Relaxed surfaces of GdCo2Ni2B (Cmm2)

Miller indices refer to the conventional cell with roughly a = 5.0 Å, b = 8.7 Å, c = 6.8 Å. A slab's termination, or an adsorbate's site, needn't be the most stable one. Unless it was free, the lattice is the bulk crystal's, which may come from another functional.

A (001) slab (4 B, 8 Co, 4 Gd and 8 Ni atoms, net moment 21.3 μB), relaxed in RPBE with the first 9 atoms held:
24
Lattice="5.0469 0 0 2.5235 4.3756 0 0 0 27.3264" pbc="T T F"
Gd 0 0 12.63
Ni 2.523 1.415 12.646
Ni 5.047 2.961 12.646
Co 2.523 0 14.716
Ni 1.262 2.188 14.68
Ni 3.785 2.188 14.68
Gd 0 0 16.137
B 2.523 1.454 16.148
B 5.047 2.922 16.148
Ni 1.262 2.188 7.73
Ni 3.785 2.188 7.73
Co 2.523 0 7.821
Gd 0 0 9.039
B 2.523 1.485 9.153
B 5.047 2.891 9.153
Co 2.523 0 10.594
Co 1.262 2.188 10.678
Co 3.785 2.188 10.678
Co 2.523 0 17.585
Co 1.262 2.188 17.62
Co 3.785 2.188 17.62
Gd 0 0 19.604
Ni 2.523 1.436 19.576
Ni 5.047 2.94 19.576

A (001) slab with N added as an adsorbate (4 B, 8 Co, 4 Gd, 1 N and 8 Ni atoms, net moment 21.5 μB), relaxed in RPBE with the first 18 atoms held:
25
Lattice="5.0469 0 0 2.5235 4.3756 0 0 0 27.3264" pbc="T T F"
Ni 1.262 2.188 6.48
Ni 3.785 2.188 6.48
Co 2.523 0 6.571
Gd 0 0 7.789
B 2.523 1.485 7.903
B 5.047 2.891 7.903
Co 2.523 0 9.344
Co 1.262 2.188 9.428
Co 3.785 2.188 9.428
Gd 0 0 11.38
Ni 2.523 1.415 11.396
Ni 5.047 2.961 11.396
Ni 1.262 2.188 13.43
Ni 3.785 2.188 13.43
Co 2.523 0 13.466
Gd 0 0 14.887
B 2.523 1.454 14.898
B 5.047 2.922 14.898
Co 2.523 0 16.33
Co 3.785 2.188 16.28
Co 1.262 2.188 16.364
Ni 2.467 1.397 18.324
Ni 5.103 2.979 18.324
Gd 0 0.001 18.551
N 3.785 2.188 19.185
